Relaxed structures: Im-3m Fe(110) on Fd-3m TiW(110) [bcc (110)]

9 cells of Fe(110) on 2 of TiW(110), with [1-11] along [1-1-2]; the film is strained by +4.7% and +4.7% in the plane and −5.2% along its normal. The learned potential PET-MAD placed the film on the substrate, for up to three pairs of terminations. DFT then relaxed up to 6 Å on each side of the interface, with the rest of the substrate held and the rest of the film rigid, and the same atoms of each slab alone.

The interface (Fe54Ti24W24), relaxed in r2SCAN+rVV10:
102
Lattice="4.4839 6.3411 0 -4.4839 6.3411 0 0 0 36" pbc="T T F"
Ti 0.001 4.777 6.504
Ti -2.241 9.488 6.502
Ti 2.243 9.488 6.502
Ti 0.001 11.118 6.504
W 0 1.574 6.687
W -2.241 6.344 6.682
W 2.243 6.344 6.682
W 0 7.915 6.687
W -0.001 3.178 8.745
W -2.242 4.745 8.745
W 2.242 4.745 8.745
W -0.001 9.519 8.745
Ti -0.001 6.337 8.787
Ti -2.243 7.927 8.785
Ti 2.241 7.927 8.785
Ti -0.001 12.678 8.787
W 0 1.585 11.006
Ti -2.242 3.171 11.006
Ti 2.242 3.171 11.006
Ti 0 4.756 11.006
W -2.242 6.341 11.006
W 2.242 6.341 11.006
W 0 7.926 11.006
Ti 0 11.097 11.006
Ti -0.008 6.341 13.245
Ti -2.232 7.936 13.245
Ti 0.006 0.011 13.258
W 0.006 3.171 13.255
W -2.24 4.758 13.258
W 2.239 4.764 13.256
Ti 2.237 7.923 13.257
W 0 9.518 13.258
W 0.014 1.583 15.503
Ti -0.012 4.76 15.484
W -2.227 6.356 15.492
W 2.232 6.361 15.502
W -0.011 7.931 15.493
Ti -2.227 9.528 15.485
Ti 2.232 9.488 15.492
Ti 0.016 11.139 15.494
W 0.046 3.149 17.663
W -2.188 4.648 17.686
W 2.196 4.803 17.663
W -0.043 9.647 17.684
Ti -0.072 6.298 17.785
Ti -4.373 6.375 17.777
Ti 2.139 7.915 17.771
Ti -2.163 8 17.785
Fe -1.964 6.177 19.834
Fe -0.265 8.157 19.835
Fe 0.936 1.824 19.885
Fe 2.587 3.752 19.894
Fe -0.311 4.255 19.885
Fe 1.335 6.183 19.881
Fe 1.119 10.35 19.927
Fe 3.968 5.952 19.991
Fe 2.775 8.424 19.971
Fe -3.371 6.123 21.849
Fe -0.349 6.148 21.815
Fe -1.871 8.21 21.818
Fe 1.151 8.238 21.845
Fe -0.36 1.902 21.902
Fe 1.132 4.01 21.853
Fe -1.857 4.053 21.852
Fe 2.62 6.12 21.909
Fe -0.364 10.307 21.857
Fe 1.145 1.894 23.796
Fe -0.362 4.023 23.784
Fe 2.623 4.001 23.786
Fe -1.856 6.131 23.768
Fe 1.114 6.13 23.798
Fe 4.128 6.12 23.804
Fe -0.365 8.233 23.768
Fe 2.618 8.246 23.802
Fe 1.132 10.353 23.784
Fe -0.363 1.898 25.717
Fe -1.858 4.012 25.717
Fe 1.131 4.012 25.717
Fe -3.353 6.126 25.717
Fe -0.363 6.126 25.717
Fe 2.626 6.126 25.717
Fe -1.858 8.239 25.717
Fe 1.131 8.239 25.717
Fe -0.363 10.353 25.717
Fe 1.131 1.898 27.631
Fe -0.363 4.012 27.631
Fe 2.626 4.012 27.631
Fe -1.858 6.126 27.631
Fe 1.131 6.126 27.631
Fe 4.121 6.126 27.631
Fe -0.363 8.239 27.631
Fe 2.626 8.239 27.631
Fe 1.131 10.353 27.631
Fe -0.363 1.898 29.545
Fe -1.858 4.012 29.545
Fe 1.131 4.012 29.545
Fe -3.353 6.126 29.545
Fe -0.363 6.126 29.545
Fe 2.626 6.126 29.545
Fe -1.858 8.239 29.545
Fe 1.131 8.239 29.545
Fe -0.363 10.353 29.545

The strained slab of Im-3m Fe(110) alone (Fe54), relaxed in r2SCAN+rVV10:
54
Lattice="4.4839 6.3411 0 -4.4839 6.3411 0 0 0 23.04" pbc="T T F"
Fe 1.128 1.899 6.742
Fe -0.366 4.013 6.742
Fe 2.623 4.013 6.742
Fe -1.861 6.127 6.742
Fe 1.128 6.127 6.742
Fe 4.117 6.127 6.742
Fe -0.366 8.241 6.742
Fe 2.623 8.241 6.742
Fe 1.128 10.354 6.742
Fe -0.366 1.9 8.615
Fe -1.861 4.013 8.615
Fe 1.128 4.013 8.615
Fe -3.356 6.127 8.615
Fe -0.366 6.127 8.615
Fe 2.623 6.127 8.615
Fe -1.861 8.241 8.615
Fe 1.128 8.241 8.615
Fe -0.366 10.354 8.615
Fe 1.128 1.9 10.553
Fe -0.366 4.013 10.553
Fe 2.623 4.013 10.553
Fe -1.861 6.127 10.553
Fe 1.128 6.127 10.553
Fe 4.117 6.127 10.553
Fe -0.366 8.241 10.553
Fe 2.623 8.241 10.553
Fe 1.128 10.355 10.553
Fe -0.366 1.9 12.477
Fe -1.861 4.013 12.477
Fe 1.128 4.013 12.477
Fe -3.356 6.127 12.477
Fe -0.366 6.127 12.477
Fe 2.623 6.127 12.477
Fe -1.861 8.241 12.477
Fe 1.128 8.241 12.477
Fe -0.366 10.355 12.477
Fe 1.128 1.9 14.392
Fe -0.366 4.013 14.392
Fe 2.623 4.013 14.392
Fe -1.861 6.127 14.392
Fe 1.128 6.127 14.392
Fe 4.117 6.127 14.392
Fe -0.366 8.241 14.392
Fe 2.623 8.241 14.392
Fe 1.128 10.355 14.392
Fe -0.366 1.9 16.306
Fe -1.861 4.013 16.306
Fe 1.128 4.013 16.306
Fe -3.356 6.127 16.306
Fe -0.366 6.127 16.306
Fe 2.623 6.127 16.306
Fe -1.861 8.241 16.306
Fe 1.128 8.241 16.306
Fe -0.366 10.355 16.306
